Relaxed structures: P63/mmc Ru(0001) on Fm-3m Rb2PtCl6(111)

7 cells of Ru(0001) on 1 of Rb2PtCl6(111), with [41-50] along [10-1]; the film is strained by −2.6% and −2.6% in the plane and +1.3% along its normal. The learned potential PET-MAD placed the film on the substrate, for up to three pairs of terminations. DFT then relaxed up to 6 Å on each side of the interface, with the rest of the substrate held and the rest of the film rigid, and the same atoms of each slab alone.

The interface (Cl24Pt4Rb8Ru42), relaxed in r2SCAN+rVV10:
78
Lattice="6.9548 0 0 -3.4774 6.0231 0 0 0 48" pbc="T T F"
Cl 1.659 0.958 7.368
Cl 5.301 0.956 7.368
Cl 3.479 4.114 7.366
Rb 0.005 4.013 7.471
Pt 0.004 0.002 8.709
Cl 0.001 1.897 10.079
Cl -1.833 5.077 10.078
Cl 1.839 5.073 10.077
Rb 3.481 2.01 10.177
Rb 0 0 13.019
Cl 3.477 0.103 13.092
Cl 1.828 2.96 13.092
Cl 5.127 2.96 13.092
Pt 3.477 2.008 14.439
Cl 1.828 1.055 15.786
Cl 5.127 1.055 15.786
Cl 3.477 3.913 15.786
Rb 0 4.015 15.858
Rb 3.477 2.008 18.698
Cl 0 2.111 18.77
Cl -1.65 4.968 18.77
Cl 1.65 4.968 18.77
Pt 0 4.015 20.117
Rb 0 0 21.537
Cl -1.65 3.063 21.464
Cl 1.65 3.063 21.464
Cl 0 5.92 21.464
Rb -0.002 3.992 24.207
Cl 1.768 1.067 24.295
Cl 3.56 4.149 24.612
Cl 5.32 0.818 24.703
Pt 3.475 5.943 26.068
Rb 3.252 1.949 26.758
Cl -1.869 4.97 27.491
Cl -0.205 1.7 27.561
Cl 1.377 4.859 28.031
Ru -1.709 5.47 29.942
Ru 4.272 0.316 30.025
Ru -0.195 1.198 29.979
Ru 4.752 2.893 30.041
Ru 0.303 3.759 30.044
Ru 2.776 4.583 30.036
Ru 2.308 2.02 30.06
Ru 5.773 0.03 32.099
Ru 1.289 0.876 32.086
Ru 3.776 1.747 32.087
Ru -0.699 2.6 32.099
Ru 1.787 3.456 32.1
Ru 4.284 4.325 32.084
Ru -0.205 5.192 32.078
Ru 2.787 4.613 34.247
Ru -1.684 5.473 34.25
Ru 4.277 0.303 34.254
Ru -0.193 1.169 34.255
Ru 2.284 2.025 34.255
Ru 4.775 2.892 34.26
Ru 0.297 3.751 34.255
Ru 5.767 0.024 36.425
Ru 1.296 0.884 36.425
Ru 3.78 1.744 36.425
Ru -0.691 2.605 36.425
Ru 1.793 3.465 36.425
Ru 4.277 4.326 36.425
Ru -0.194 5.186 36.425
Ru 4.276 0.311 38.595
Ru -0.195 1.172 38.595
Ru 2.288 2.032 38.595
Ru 4.772 2.893 38.595
Ru 0.301 3.753 38.595
Ru 2.785 4.614 38.595
Ru -1.686 5.474 38.595
Ru 5.767 0.026 40.681
Ru 1.296 0.886 40.681
Ru 3.78 1.747 40.681
Ru -0.691 2.607 40.681
Ru 1.793 3.467 40.681
Ru 4.277 4.328 40.681
Ru -0.194 5.188 40.681

The strained slab of P63/mmc Ru(0001) alone (Ru42), relaxed in r2SCAN+rVV10:
42
Lattice="6.9548 0 0 -3.4774 6.0231 0 0 0 24" pbc="T T F"
Ru 4.323 0.325 6.664
Ru -0.148 1.185 6.664
Ru 2.336 2.046 6.664
Ru 4.82 2.906 6.664
Ru 0.349 3.767 6.664
Ru 2.833 4.627 6.664
Ru -1.638 5.488 6.664
Ru 5.811 0.037 8.743
Ru 1.34 0.897 8.743
Ru 3.824 1.758 8.743
Ru -0.647 2.618 8.743
Ru 1.837 3.479 8.743
Ru 4.321 4.339 8.743
Ru -0.15 5.199 8.743
Ru 4.322 0.323 10.893
Ru -0.148 1.183 10.893
Ru 2.335 2.043 10.893
Ru 4.819 2.904 10.893
Ru 0.348 3.764 10.893
Ru 2.832 4.625 10.893
Ru -1.639 5.485 10.893
Ru 5.812 0.036 13.073
Ru 1.341 0.897 13.073
Ru 3.825 1.757 13.073
Ru -0.646 2.618 13.073
Ru 1.838 3.478 13.073
Ru 4.322 4.339 13.073
Ru -0.149 5.199 13.073
Ru 4.321 0.324 15.242
Ru -0.15 1.185 15.242
Ru 2.334 2.045 15.242
Ru 4.818 2.905 15.242
Ru 0.347 3.766 15.242
Ru 2.83 4.626 15.242
Ru -1.641 5.487 15.242
Ru 5.813 0.038 17.329
Ru 1.342 0.899 17.329
Ru 3.826 1.759 17.329
Ru -0.645 2.62 17.329
Ru 1.839 3.48 17.329
Ru 4.322 4.341 17.329
Ru -0.149 5.201 17.329
